Relaxed structures from a DFT study of these cases:
- an O vacancy with 2 N in place of 2 O beside it near the interface of amorphous Al2O3 on amorphous InGaZn4O7
- an O vacancy near the interface of amorphous Al2O3 on amorphous InGaZn4O7

They can include metastable forms and reference structures, such as a clean host or a free molecule. Learned potentials proposed many of the starting structures, and made any amorphous part.

A periodic cell (Al52Ga11In11N2O152Zn44, charge +1, net moment 1 μB), relaxed in HSE06:
272
Lattice="11 0 0 0 11 0 0 0 25.5228" pbc="T T T"
O 2.268 0.338 0.044
Zn 3.672 4.424 0.021
Al 3.704 1.368 0.056
Zn 0.633 1.349 0.186
O 5.621 3.932 0.156
O 8.637 7.776 0.181
Al 10.792 4.601 0.313
Zn 2.34 6.985 0.328
Zn 10.604 7.926 0.353
Zn 5.164 8.658 0.351
Ga 6.729 0.526 0.497
In 7.649 5.845 0.637
O 7.09 9.758 0.58
O 3.277 8.85 0.773
Zn 8.687 2.34 1.409
O 3.064 5.628 1.422
O 6.081 7.219 1.415
O 4.025 1.895 1.715
O 10.484 1.57 1.821
O 6.935 1.384 2.114
O 7.818 4.019 2.056
O 10.94 4.496 2.092
O 0.902 7.626 2.065
In 7.785 8.468 2.116
In 5.781 3.215 2.249
Zn 4.522 6.553 2.362
Zn 1.409 5.733 2.539
O 8.741 6.622 2.585
Zn 2.382 8.913 2.592
Zn 10.706 10.924 2.815
Ga 3.071 0.971 3.026
O 9.539 9.377 2.995
Zn 0.352 2.835 3.145
O 1.688 10.697 3.057
O 4.929 4.894 3.296
Zn 10.487 7.673 3.469
O 3.802 7.906 3.619
In 8.923 4.851 3.668
O 6.956 9.563 3.661
O 4.419 0.021 3.831
Zn 6.333 0.637 3.835
O 2.194 2.455 3.784
O 5.549 2.537 4.367
O 1.949 5.458 4.442
Zn 5.256 8.971 4.439
In 3.464 3.884 4.539
Ga 8.634 9.977 4.639
O 10.196 3.428 4.665
O 10.246 0.16 4.816
O 0.929 8.382 4.813
Zn 5.738 5.745 4.86
O 9.937 6.33 5.08
Zn 2.608 7.299 5.063
Zn 1.028 10.343 5.151
O 7.553 5.024 5.313
O 7.63 0.378 5.405
O 6.322 7.386 5.601
Zn 4.242 0.536 5.694
In 0.361 4.855 5.742
O 8.888 8.626 5.886
Zn 9.346 1.515 5.964
Ga 8.09 6.856 5.978
O 4.59 4.633 6.067
O 2.384 0.298 6.185
In 6.396 3.234 6.188
O 4.925 9.726 6.214
In 10.764 7.954 6.529
O 1.667 3.611 6.765
O 3.178 7.671 6.871
Zn 6.54 10.726 6.901
Zn 1.431 1.684 7.027
O 5.336 1.432 7.073
O 8.112 2.452 7.176
Zn 5.284 8.088 7.235
Zn 2.809 9.596 7.324
O 0.762 9.477 7.425
O 0.442 6.184 7.48
O 10.611 1.477 7.616
O 8.549 6.803 7.829
Zn 4.531 5.06 7.966
O 6.107 3.977 8.226
Zn 2.215 6.816 8.281
O 6.649 9.511 8.405
Zn 10.932 10.78 8.532
Zn 4.092 1.188 8.569
Zn 9.586 2.83 8.589
Ga 1.79 3.848 8.607
O 5.46 6.693 8.553
Zn 6.824 2.256 8.753
Zn 7.156 5.565 8.832
O 2.434 2.136 8.941
Zn 10.081 5.705 8.95
O 3.736 10.288 8.909
O 2.977 5.128 9.145
In 8.171 8.408 9.261
O 8.631 4.397 9.412
O 0.229 4.025 9.532
O 9.419 10.059 9.63
O 5.564 1.29 9.945
O 2.066 7.761 9.914
Zn 5.544 10.149 10
O 8.402 1.936 10.142
O 1.048 10.97 10.167
O 10.168 7.032 10.394
Zn 5.348 7.224 10.39
O 7.349 6.965 10.538
In 2.709 9.59 10.621
Ga 8.384 0.216 10.737
In 1.946 1.692 11.002
Ga 8.193 3.591 11.075
Ga 0.836 7.229 11.132
Zn 3.246 5.033 11.222
O 4.6 8.808 11.212
O 7.135 10.011 11.19
Zn 10.751 10.098 11.278
Ga 5.205 2.309 11.429
O 3.527 3.108 11.518
O 6.403 3.741 11.454
Zn 0.099 4.355 11.56
Zn 8.813 6.764 11.838
O 3.146 0.21 11.858
O 4.706 6.111 11.921
O 9.227 4.799 12.046
O 1.494 5.713 12.025
O 0.361 2.505 12.122
O 0.734 8.756 12.12
O 9.442 0.108 12.255
Zn 6.159 5.223 12.664
O 5.418 1.348 13.011
Zn 4.649 7.876 12.985
Zn 7.497 9.517 13.007
Ga 9.909 1.673 13.148
O 8.233 2.498 13.182
Al 3.875 0.464 13.416
O 8.732 7.971 13.414
O 2.916 7.558 13.781
Zn 10.721 8.492 13.794
Zn 8.836 4.351 13.962
Al 1.88 6.114 13.953
Zn 1.299 2.657 14.13
Zn 4.087 3.175 14.127
O 2.933 1.636 14.237
O 2.611 4.46 14.161
O 7.255 5.478 14.198
O 0.202 6.694 14.249
O 6.225 8.342 14.151
O 0.016 1.115 14.411
Ga 6.847 1.845 14.4
O 4.133 9.991 14.393
O 10.519 3.771 14.5
O 7.096 10.807 14.54
O 1.15 9.56 14.844
Al 7.666 7.309 14.908
Al 2.774 8.872 14.942
N 5.58 3.026 15.337
Al 5.739 9.781 15.281
Al 0.289 10.913 15.596
O 8.042 1.674 15.908
Al 6.179 4.931 15.858
O 1.878 6.141 15.925
O 4.429 5.452 15.957
Al 0.174 6.763 16.037
O 9.653 10.209 15.988
Al 2.78 4.628 16.051
O 9.195 7.51 16.054
Al 8.035 10.93 16.145
O 1.556 3.276 16.206
Al 10.836 3.806 16.192
O 6.659 6.675 16.235
O 3.312 8.387 16.549
O 5.424 0.17 16.574
O 6.83 9.175 16.645
O 10.442 5.395 16.842
Al 5.097 1.913 16.876
N 7.721 4.276 16.855
O 0.969 0.555 16.998
O 0.444 8.204 17.127
Al 9.786 8.829 17.086
O 10.035 2.837 17.336
Al 1.736 1.997 17.445
Al 3.702 6.461 17.398
Al 8.163 2.504 17.512
O 3.482 1.645 17.739
Al 8.881 5.458 17.684
O 3.122 4.717 17.834
Al 6.567 7.527 17.795
Al 2.061 8.642 17.84
O 7.803 0.11 17.923
Al 6.184 10.362 18.047
O 6.265 2.521 18.104
O 5.18 6.536 18.416
O 7.92 6.646 18.592
O 2.611 7.193 18.616
O 9.54 9.433 18.727
O 2.399 10.101 18.762
O 1.263 2.895 18.897
O 5.952 8.858 18.97
Al 3.472 0.477 19.151
O 8.889 1.956 19.177
Al 10.334 3.071 19.152
O 9.347 4.618 19.224
Al 9.036 0.182 19.309
O 5.218 0.243 19.351
Al 2.595 4.145 19.397
Al 5.856 3.144 19.685
O 4.046 3.137 20.049
O 1.293 5.273 20.048
O 6.58 4.732 20.07
Al 5.324 5.972 20.078
O 0.881 8.454 20.074
Al 10.149 8.547 20.105
Al 8.291 5.661 20.206
O 10.79 0.265 20.251
Al 2.19 6.946 20.313
Al 1.34 10.189 20.348
O 9.456 7.044 20.505
Al 5.114 8.697 20.545
O 3.71 5.627 20.642
O 7.85 10.813 20.615
O 2.572 0.49 20.715
Al 6.214 0.412 20.921
O 10.72 3.016 20.958
O 3.403 8.377 20.967
O 6.013 2.143 21.13
O 5.973 7.233 21.158
Al 0.727 4.371 21.423
Al 10.877 1.414 21.682
O 9.667 9.233 21.684
O 5.395 10.018 21.653
Al 4.342 2.689 21.814
O 2.34 3.763 22.054
O 8.467 5.601 22.062
O 1.936 6.654 22.116
Al 9.136 7.335 22.218
O 1.086 10.105 22.307
Al 8.507 10.503 22.26
Al 2.481 0.35 22.517
O 9.355 1.146 22.541
Al 3.409 5.368 22.497
O 4.08 1.183 22.726
Al 3.07 8.106 22.728
O 4.829 4.121 22.804
O 1.201 1.62 22.938
O 10.904 4.839 22.941
O 6.926 0.375 22.989
O 7.733 7.995 23.001
O 4.318 6.876 23.139
Al 6.077 7.271 23.063
Al 9.078 4.608 23.337
O 10.545 7.526 23.294
Al 10.735 9.352 23.339
O 7.672 3.415 23.395
Al 5.159 10.604 23.38
Al 8.007 1.696 23.545
O 3.357 9.894 23.482
Al 0.93 6.375 23.632
Al 1.77 3.27 23.767
O 9.063 9.976 23.918
Al 6.152 4.255 23.983
O 2.396 5.12 24.075
O 5.853 8.909 24.087
O 6.625 5.925 24.201
O 2.04 7.902 24.195
Al 7.793 8.921 24.563
O 3.131 2.754 24.762
O 0.403 9.581 25.048
Al 2.219 9.609 24.992
O 5.131 0.441 25.084
O 0.497 3.177 25.078
O 9.176 4.769 25.118
O 8.09 1.51 25.272
O 0.453 6.167 25.398

A periodic cell (Al52Ga11In11N2O152Zn44), relaxed in HSE06:
272
Lattice="11 0 0 0 11 0 0 0 25.5228" pbc="T T T"
O 2.241 0.326 0.011
Al 3.683 1.353 0.039
Zn 3.626 4.399 0.015
Zn 0.618 1.354 0.177
O 5.578 3.906 0.156
O 8.621 7.765 0.172
Al 10.764 4.593 0.287
Zn 2.317 6.973 0.327
Zn 5.148 8.648 0.336
Zn 10.585 7.918 0.366
Ga 6.714 0.511 0.489
In 7.638 5.836 0.637
O 7.072 9.742 0.559
O 3.259 8.84 0.763
Zn 8.669 2.328 1.411
O 3.044 5.617 1.417
O 6.062 7.208 1.406
O 3.999 1.877 1.701
O 10.472 1.562 1.816
O 6.92 1.368 2.107
O 7.8 4.011 2.054
O 10.926 4.486 2.064
O 0.885 7.62 2.075
In 7.773 8.463 2.103
In 5.761 3.202 2.25
Zn 4.505 6.543 2.36
Zn 1.383 5.723 2.534
O 8.719 6.614 2.575
Zn 2.376 8.909 2.587
Zn 10.709 10.918 2.817
Ga 3.063 0.964 3.033
O 9.532 9.374 2.982
Zn 0.338 2.837 3.135
O 1.683 10.689 3.051
O 4.907 4.887 3.298
Zn 10.478 7.676 3.495
O 3.795 7.907 3.618
O 6.947 9.561 3.646
In 8.9 4.853 3.674
O 4.411 0.02 3.839
Zn 6.326 0.636 3.845
O 2.183 2.457 3.773
O 5.574 2.535 4.355
O 1.933 5.467 4.437
Zn 5.265 8.951 4.452
O 10.193 3.443 4.646
In 3.433 3.889 4.55
Ga 8.622 9.973 4.624
O 10.239 0.157 4.812
O 0.905 8.377 4.84
Zn 5.732 5.728 4.862
O 9.924 6.329 5.081
Zn 2.592 7.311 5.064
Zn 1.001 10.331 5.191
O 7.546 5.023 5.327
O 7.628 0.363 5.414
O 6.309 7.374 5.603
Zn 4.252 0.509 5.71
In 0.343 4.862 5.742
O 8.878 8.619 5.856
Zn 9.347 1.474 6.001
Ga 8.073 6.863 6.011
O 4.581 4.62 6.063
O 2.386 0.289 6.181
In 6.404 3.212 6.192
O 4.978 9.725 6.223
In 10.728 7.956 6.566
O 1.665 3.605 6.735
O 3.18 7.696 6.864
Zn 6.576 10.715 6.95
Zn 1.442 1.669 7.049
O 5.353 1.426 7.056
O 8.129 2.445 7.179
Zn 5.316 8.113 7.264
Zn 2.786 9.601 7.344
O 0.731 9.508 7.419
O 0.437 6.185 7.488
O 10.626 1.462 7.641
O 8.562 6.855 7.855
Zn 4.553 5.071 7.952
O 6.123 3.99 8.208
Zn 2.212 6.833 8.263
O 6.709 9.495 8.462
Zn 4.133 1.203 8.567
Zn 9.619 2.84 8.602
Ga 1.798 3.864 8.573
O 5.476 6.698 8.553
Zn 10.934 10.771 8.614
Zn 6.883 2.309 8.793
O 2.473 2.164 8.918
Zn 7.173 5.587 8.852
O 3.749 10.309 8.887
Zn 10.076 5.72 8.996
O 2.982 5.152 9.105
O 8.644 4.409 9.375
In 8.241 8.416 9.441
O 0.26 4.033 9.525
O 9.468 10.096 9.731
O 5.598 1.311 9.937
O 2.023 7.825 9.864
Zn 5.612 10.194 10.029
O 1.073 0.015 10.218
O 8.424 1.979 10.155
O 10.091 7.084 10.421
Zn 5.358 7.265 10.373
O 7.339 6.935 10.634
In 2.729 9.627 10.608
Ga 8.454 0.277 10.808
In 2.008 1.752 10.99
Ga 8.264 3.64 11.104
Zn 3.276 5.067 11.142
Ga 0.778 7.318 11.078
O 4.624 8.857 11.18
O 7.212 10.037 11.236
Ga 5.276 2.366 11.414
O 6.448 3.804 11.375
O 3.593 3.163 11.506
Zn 10.851 10.312 11.532
Zn 0.173 4.374 11.585
O 3.204 0.26 11.822
O 4.671 6.161 11.893
O 9.361 4.754 12.017
O 1.533 5.809 11.978
Zn 8.774 6.654 12.067
O 0.773 8.795 12.136
O 0.511 2.564 12.186
O 9.485 0.347 12.328
Zn 6.251 5.369 12.495
O 5.501 1.359 12.959
Zn 4.71 7.943 12.96
Zn 7.589 9.57 13.062
Ga 9.924 1.95 13.325
O 8.163 2.599 13.271
Al 3.958 0.515 13.362
O 8.863 8.113 13.508
O 7.535 5.82 13.768
Al 1.997 6.156 13.792
O 2.998 7.603 13.792
Zn 10.784 8.457 13.841
Zn 1.38 2.578 14.125
Zn 4.143 3.268 14.121
O 6.257 8.384 14.114
O 3.048 1.682 14.22
O 2.62 4.528 14.195
O 4.172 10.029 14.297
O 0.065 1.086 14.404
Ga 6.853 1.817 14.414
O 10.425 3.64 14.431
O 0.418 6.697 14.392
Zn 8.557 4.273 14.514
O 7.103 10.8 14.603
O 1.152 9.58 14.804
Al 7.623 7.294 14.874
Al 2.796 8.971 14.893
N 5.6 2.97 15.344
Al 5.703 9.773 15.284
Al 0.284 10.895 15.602
O 8.108 1.658 15.922
O 9.655 10.137 15.981
Al 10.818 3.794 16.116
Al 2.786 4.553 16.094
Al 6.165 4.772 16.08
O 4.448 5.225 16.103
O 6.557 6.564 16.124
O 1.549 3.252 16.172
O 2.17 6.21 16.181
Al 0.501 6.715 16.158
O 9.039 7.393 16.237
Al 8.084 10.95 16.159
N 7.947 4.333 16.462
O 3.326 8.679 16.509
O 5.4 0.161 16.565
O 6.626 9.038 16.656
O 10.589 5.396 16.798
Al 5.08 1.887 16.878
O 0.978 0.524 17.004
O 0.481 8.217 17.126
Al 9.785 8.761 17.09
O 10.148 2.788 17.3
Al 8.254 2.692 17.383
Al 8.864 5.636 17.402
Al 1.686 1.998 17.469
Al 3.609 6.279 17.494
O 3.454 1.648 17.74
Al 6.464 7.472 17.707
Al 2.134 8.725 17.796
O 3.058 4.6 17.937
O 7.761 10.941 17.904
O 6.269 2.618 18.028
Al 6.113 10.274 18.01
O 5.139 6.449 18.4
O 7.826 6.621 18.522
O 2.631 7.262 18.617
O 9.589 9.435 18.712
O 2.376 10.127 18.813
O 1.245 2.853 18.962
O 9.294 4.62 19.021
O 5.856 8.804 18.977
O 8.859 1.948 19.054
Al 10.312 3.091 19.101
Al 9.006 0.176 19.246
Al 3.454 0.509 19.168
O 5.212 0.254 19.315
Al 2.575 4.098 19.525
Al 5.871 3.114 19.654
O 1.236 5.306 20.035
O 4.06 3.059 20.09
O 6.564 4.7 20.06
Al 8.28 5.639 20.06
Al 5.308 5.934 20.076
O 0.866 8.45 20.127
Al 10.14 8.544 20.096
O 10.774 0.281 20.257
Al 2.133 6.976 20.301
O 9.421 7.036 20.435
Al 1.319 10.2 20.366
O 3.683 5.569 20.624
Al 5.076 8.662 20.552
O 7.861 10.814 20.593
O 2.566 0.493 20.743
Al 6.216 0.369 20.858
O 10.615 3.063 20.937
O 3.379 8.353 20.987
O 6.069 2.103 21.107
O 5.931 7.198 21.165
Al 0.634 4.418 21.403
O 5.39 10.005 21.629
Al 10.841 1.454 21.652
O 9.639 9.214 21.669
Al 4.438 2.622 21.816
O 2.242 3.801 22.004
O 8.458 5.565 21.978
O 1.916 6.638 22.112
Al 9.106 7.298 22.163
Al 8.508 10.509 22.242
O 1.069 10.097 22.328
Al 2.461 0.345 22.527
O 9.339 1.152 22.539
Al 3.362 5.337 22.475
O 4.089 1.155 22.738
Al 3.054 8.075 22.735
O 4.798 4.078 22.803
O 1.177 1.631 22.905
O 10.852 4.848 22.947
O 6.922 0.345 22.998
O 7.72 7.942 22.994
O 4.294 6.832 23.143
Al 6.057 7.233 23.053
Al 9.019 4.612 23.308
O 10.517 7.504 23.254
Al 10.712 9.325 23.325
O 7.63 3.4 23.392
Al 5.155 10.584 23.363
Al 7.986 1.683 23.542
O 3.349 9.871 23.479
Al 0.897 6.365 23.622
Al 1.734 3.266 23.729
O 9.048 9.957 23.899
Al 6.115 4.231 23.992
O 2.363 5.094 24.065
O 5.839 8.88 24.068
O 6.614 5.892 24.194
O 2.018 7.882 24.193
Al 7.778 8.898 24.536
O 3.091 2.732 24.739
O 0.379 9.551 25.043
Al 2.195 9.592 24.977
O 5.113 0.42 25.081
O 0.466 3.167 25.053
O 9.144 4.762 25.098
O 8.075 1.502 25.27
O 0.427 6.164 25.391

A periodic cell (Al52Ga11In11N2O152Zn44), relaxed in HSE06:
272
Lattice="11 0 0 0 11 0 0 0 25.5228" pbc="T T T"
O 2.257 0.33 0.022
Al 3.696 1.359 0.039
Zn 3.647 4.399 0.016
Zn 0.628 1.356 0.174
O 5.593 3.906 0.153
O 8.639 7.777 0.18
Al 10.784 4.602 0.278
Zn 2.36 6.955 0.282
Zn 5.16 8.656 0.334
Zn 10.608 7.925 0.364
Ga 6.727 0.521 0.487
In 7.656 5.85 0.633
O 7.089 9.753 0.563
O 3.268 8.836 0.756
Zn 8.68 2.341 1.408
O 3.058 5.623 1.415
O 6.072 7.22 1.408
O 4.008 1.887 1.701
O 10.479 1.569 1.814
O 7.808 4.023 2.047
O 6.931 1.375 2.107
O 10.944 4.496 2.051
O 0.875 7.63 2.077
In 7.777 8.474 2.109
In 5.774 3.209 2.249
Zn 4.514 6.553 2.361
Zn 1.391 5.741 2.521
O 8.722 6.622 2.582
Zn 2.369 8.909 2.571
Zn 10.691 10.932 2.825
Ga 3.059 0.97 3.019
O 9.526 9.381 3.004
O 1.675 10.693 3.049
Zn 0.342 2.855 3.127
O 4.913 4.893 3.297
Zn 10.473 7.676 3.492
O 3.788 7.911 3.614
In 8.892 4.86 3.679
O 6.943 9.567 3.656
O 4.407 0.028 3.829
Zn 6.326 0.645 3.845
O 2.185 2.461 3.766
O 5.59 2.542 4.352
O 1.93 5.47 4.434
Zn 5.254 8.959 4.445
In 3.435 3.896 4.536
O 10.196 3.466 4.631
Ga 8.613 9.971 4.647
O 10.225 0.161 4.833
O 0.904 8.384 4.838
Zn 5.73 5.725 4.872
O 9.912 6.343 5.09
Zn 2.59 7.311 5.061
Zn 1.003 10.34 5.156
O 7.541 5.019 5.336
O 7.615 0.363 5.434
O 6.305 7.377 5.602
Zn 4.22 0.517 5.694
In 0.338 4.868 5.74
O 8.865 8.626 5.896
Ga 8.067 6.856 6.019
Zn 9.321 1.446 6.055
O 4.572 4.614 6.064
O 2.359 0.295 6.175
In 6.393 3.206 6.209
O 4.931 9.72 6.215
In 10.733 7.96 6.56
O 1.627 3.599 6.753
O 3.163 7.679 6.869
Zn 6.526 10.726 6.944
O 5.314 1.431 7.038
Zn 1.409 1.663 7.058
O 8.117 2.453 7.218
Zn 5.295 8.101 7.253
Zn 2.786 9.599 7.319
O 0.416 6.182 7.493
O 0.74 9.483 7.452
O 10.599 1.452 7.677
O 8.531 6.815 7.866
Zn 4.527 5.069 7.955
O 6.099 3.986 8.223
Zn 2.185 6.837 8.276
O 6.665 9.494 8.439
O 5.457 6.691 8.549
Zn 4.108 1.218 8.56
Ga 1.761 3.858 8.59
Zn 10.917 10.749 8.617
Zn 9.606 2.83 8.674
Zn 6.888 2.333 8.838
O 2.432 2.151 8.924
Zn 7.152 5.558 8.896
O 3.737 10.315 8.87
Zn 10.043 5.689 8.984
O 2.952 5.146 9.106
In 8.197 8.416 9.379
O 8.613 4.386 9.485
O 0.225 4.029 9.554
O 9.434 10.074 9.713
O 5.577 1.305 9.924
O 2.02 7.807 9.9
Zn 5.59 10.192 10.021
O 8.406 1.956 10.212
O 1.043 10.984 10.231
O 10.097 7.048 10.403
Zn 5.327 7.256 10.365
O 7.316 6.952 10.607
In 2.724 9.627 10.577
Ga 8.429 0.237 10.82
In 1.958 1.739 10.996
Zn 3.228 5.054 11.149
Ga 0.77 7.287 11.101
Ga 8.22 3.59 11.227
O 4.607 8.854 11.176
O 7.185 9.994 11.227
Ga 5.221 2.343 11.405
O 6.394 3.781 11.4
O 3.543 3.145 11.483
Zn 10.827 10.26 11.528
Zn 0.079 4.385 11.649
O 3.175 0.248 11.808
O 4.637 6.156 11.869
Zn 8.78 6.693 11.939
O 1.493 5.775 12.003
O 9.254 4.802 12.147
O 0.424 2.545 12.153
O 0.662 8.731 12.184
O 9.449 0.257 12.349
Zn 6.144 5.3 12.561
O 5.475 1.332 12.938
Zn 4.675 7.928 12.951
Zn 7.524 9.508 13.055
O 8.18 2.562 13.217
Al 3.931 0.498 13.35
Ga 9.923 1.866 13.303
O 8.753 7.955 13.508
Al 1.981 6.14 13.829
O 2.964 7.6 13.776
Zn 10.709 8.386 13.882
Zn 1.351 2.586 14.137
Zn 4.136 3.236 14.119
O 7.163 5.598 14.086
O 6.204 8.355 14.139
O 3.013 1.677 14.182
O 2.632 4.513 14.181
O 4.145 10.026 14.302
O 0.081 1.041 14.379
Ga 6.847 1.787 14.394
O 10.464 3.609 14.438
O 0.387 6.653 14.415
Zn 8.603 4.226 14.511
O 7.075 10.783 14.561
O 1.119 9.53 14.821
Al 7.572 7.267 14.91
Al 2.775 8.955 14.894
N 5.613 2.966 15.311
Al 5.682 9.775 15.291
Al 0.267 10.867 15.601
O 8.098 1.613 15.896
Al 6.241 4.874 15.87
O 4.492 5.269 16.045
O 9.636 10.11 15.973
Al 10.836 3.792 16.131
Al 2.832 4.562 16.078
O 2.185 6.211 16.142
O 1.575 3.262 16.173
Al 0.506 6.703 16.181
O 6.56 6.653 16.23
O 9.066 7.365 16.233
Al 8.032 10.885 16.163
N 7.968 4.329 16.453
O 3.345 8.664 16.503
O 5.403 0.172 16.566
O 6.738 9.13 16.64
O 10.617 5.38 16.838
Al 5.104 1.915 16.863
O 0.988 0.517 16.982
O 0.487 8.21 17.142
Al 9.785 8.743 17.097
O 10.152 2.766 17.291
Al 1.702 1.99 17.448
Al 8.245 2.668 17.363
Al 8.877 5.62 17.416
Al 3.67 6.306 17.462
O 3.472 1.656 17.727
Al 6.508 7.513 17.778
Al 2.146 8.722 17.796
O 3.121 4.617 17.906
O 7.778 10.999 17.926
O 6.301 2.59 18.029
Al 6.141 10.329 18.024
O 5.152 6.506 18.44
O 7.871 6.637 18.553
O 2.645 7.251 18.596
O 9.586 9.434 18.714
O 2.399 10.134 18.801
O 1.269 2.86 18.935
O 9.322 4.626 19.035
O 5.902 8.845 18.973
O 8.876 1.965 19.072
Al 10.323 3.094 19.092
Al 3.469 0.524 19.161
Al 9.022 0.193 19.253
O 5.221 0.27 19.33
Al 2.6 4.1 19.479
Al 5.899 3.121 19.641
O 1.275 5.298 20.02
O 4.078 3.073 20.074
O 6.586 4.707 20.06
Al 8.311 5.643 20.073
Al 5.33 5.939 20.088
O 0.89 8.458 20.112
Al 10.162 8.548 20.095
O 10.79 0.283 20.253
Al 2.166 6.971 20.286
Al 1.338 10.205 20.355
O 9.469 7.032 20.453
Al 5.101 8.673 20.545
O 3.705 5.582 20.632
O 7.875 10.824 20.6
O 2.577 0.504 20.734
Al 6.232 0.386 20.872
O 10.653 3.064 20.929
O 3.401 8.361 20.972
O 6.083 2.122 21.107
O 5.956 7.214 21.166
Al 0.67 4.417 21.393
Al 10.861 1.458 21.647
O 5.408 10.011 21.631
O 9.657 9.222 21.669
Al 4.447 2.641 21.805
O 2.271 3.803 22.017
O 8.467 5.577 21.987
O 1.931 6.645 22.102
Al 9.124 7.308 22.169
Al 8.526 10.517 22.242
O 1.09 10.1 22.321
Al 2.479 0.354 22.518
O 9.358 1.161 22.538
Al 3.383 5.347 22.475
O 4.106 1.167 22.727
Al 3.067 8.088 22.719
O 4.818 4.091 22.802
O 1.193 1.632 22.906
O 10.875 4.856 22.934
O 6.936 0.359 22.995
O 7.738 7.951 23.002
O 4.309 6.85 23.141
Al 6.073 7.248 23.054
Al 9.044 4.618 23.304
O 10.531 7.514 23.261
Al 10.73 9.335 23.322
O 7.651 3.41 23.392
Al 5.169 10.594 23.361
Al 8.004 1.694 23.539
O 3.365 9.884 23.476
Al 0.91 6.374 23.61
Al 1.751 3.269 23.728
O 9.064 9.968 23.899
Al 6.134 4.24 23.99
O 2.386 5.11 24.069
O 5.857 8.894 24.071
O 6.621 5.905 24.201
O 2.029 7.896 24.177
Al 7.797 8.909 24.541
O 3.105 2.737 24.739
O 0.479 3.172 25.046
O 0.394 9.564 25.04
Al 2.21 9.599 24.972
O 5.127 0.429 25.08
O 9.164 4.776 25.092
O 8.089 1.512 25.268
O 0.45 6.172 25.383
